Relaxed structures from a DFT study of these cases:
- (cyclopentadienyl)trimethoxohafnium adsorbed on TiN(111), with a full layer of O in the places of the next N, and H on one O in three
- the reaction O-H* + HfCp(OMe)3 → O-Hf(C5H5)(OMe)2* + MeOH (with further changes of bonds; HfCp(OMe)3 = (cyclopentadienyl)trimethoxohafnium) on TiN(111), with a full layer of O in the places of the next N, and H on one O in three

They can include metastable forms and reference structures, such as a clean host or a free molecule. Learned potentials proposed many of the starting structures, and made any amorphous part.

A slab (C7H14HfN36O26Ti48), relaxed in r2SCAN+rVV10 with the first 48 atoms held:
132
Lattice="10.3475 0 0 -5.1737 8.9612 0 0 0 32.5" pbc="T T F"
O 1.725 0 6
O 6.898 0 6
O -0.862 1.494 6
O 4.312 1.494 6
O 1.725 2.987 6
O 6.898 2.987 6
O -0.862 4.481 6
O 4.312 4.481 6
O -3.449 5.974 6
O 1.725 5.974 6
O -0.862 7.468 6
O 4.312 7.468 6
Ti 3.449 0 6.95
Ti 8.623 0 6.95
Ti 0.862 1.494 6.95
Ti 6.036 1.494 6.95
Ti -1.725 2.987 6.95
Ti 3.449 2.987 6.95
Ti 0.862 4.481 6.95
Ti 6.036 4.481 6.95
Ti -1.725 5.974 6.95
Ti 3.449 5.974 6.95
Ti -4.312 7.468 6.95
Ti 0.862 7.468 6.95
N 0 0 8.17
N 5.174 0 8.17
N 2.587 1.494 8.17
N 7.761 1.494 8.17
N 0 2.987 8.17
N 5.174 2.987 8.17
N -2.587 4.481 8.17
N 2.587 4.481 8.17
N 0 5.974 8.17
N 5.174 5.974 8.17
N -2.587 7.468 8.17
N 2.587 7.468 8.17
Ti 1.725 0 9.389
Ti 6.898 0 9.389
Ti -0.862 1.494 9.389
Ti 4.312 1.494 9.389
Ti 1.725 2.987 9.389
Ti 6.898 2.987 9.389
Ti -0.862 4.481 9.389
Ti 4.312 4.481 9.389
Ti -3.449 5.974 9.389
Ti 1.725 5.974 9.389
Ti -0.862 7.468 9.389
Ti 4.312 7.468 9.389
N 0.863 1.502 10.61
N 6.034 1.494 10.622
N -1.719 2.987 10.617
N 3.457 2.988 10.617
N 0.862 4.48 10.622
N 6.038 4.471 10.61
N -1.722 5.972 10.612
N 3.442 5.975 10.609
N 0.86 7.466 10.615
N 6.035 7.466 10.6
N -1.723 8.96 10.611
N 3.44 8.958 10.606
Ti -0.006 0.012 11.8
Ti 2.59 1.5 11.837
Ti 7.772 1.488 11.843
Ti 7.762 4.475 11.85
Ti -0.011 5.973 11.846
Ti 5.172 5.959 11.809
Ti -2.593 7.467 11.825
Ti -0.01 8.959 11.847
Ti 0.011 2.981 11.853
Ti 5.184 2.995 11.855
Ti 2.599 4.481 11.85
Ti 2.576 7.466 11.852
N 1.749 0.013 13.021
N -3.425 5.956 13.023
N 4.284 7.463 13.019
N -0.86 1.496 13.076
N 4.308 1.493 13.082
N 1.706 2.988 13.076
N 6.88 2.986 13.08
N -0.862 4.477 13.087
N 4.317 4.478 13.083
N 1.726 5.983 13.076
N -0.863 7.469 13.085
N 1.725 8.947 13.07
Ti 6.017 7.458 14.061
Ti 0.889 1.415 14.232
Ti 6.055 4.567 14.246
Ti 3.466 0.005 14.306
Ti 8.63 0.02 14.258
Ti 6.074 1.421 14.251
Ti 3.358 2.97 14.254
Ti 8.532 3.002 14.264
Ti 0.896 4.554 14.265
Ti 3.462 5.949 14.28
Ti -1.713 5.972 14.284
Ti 0.869 7.465 14.325
O 2.582 1.486 15.261
O 7.774 1.482 15.272
O 2.598 4.481 15.272
O 7.755 4.488 15.264
O -0.015 5.976 15.284
O 2.618 7.467 15.305
O 5.219 8.843 15.301
O -0.012 8.958 15.281
O 0.004 2.965 15.39
O 5.169 2.99 15.391
O 5.228 6.102 15.371
O -2.738 7.5 15.384
H 0.049 2.902 16.351
H 5.123 2.94 16.35
H 3.384 7.49 16.63
Hf -4.219 7.582 16.962
H -1.572 5.855 17.285
H 6.515 4.451 17.362
O 3.962 7.618 17.457
O 1.165 0.426 17.629
H 8.663 0.68 17.631
C -2.424 6.063 17.914
H 2.372 2.035 17.955
C 6.72 5.325 17.956
C 3.39 8.71 18.193
H 2.335 8.498 18.372
C 1.685 1.374 18.497
C -2.55 7.151 18.801
H 0.879 1.989 18.92
C 5.852 5.953 18.877
H -1.804 7.913 18.97
H 4.842 5.65 19.107
H 3.919 8.789 19.141
H 2.23 0.918 19.335
C -3.83 7.083 19.402
H -4.235 7.788 20.113
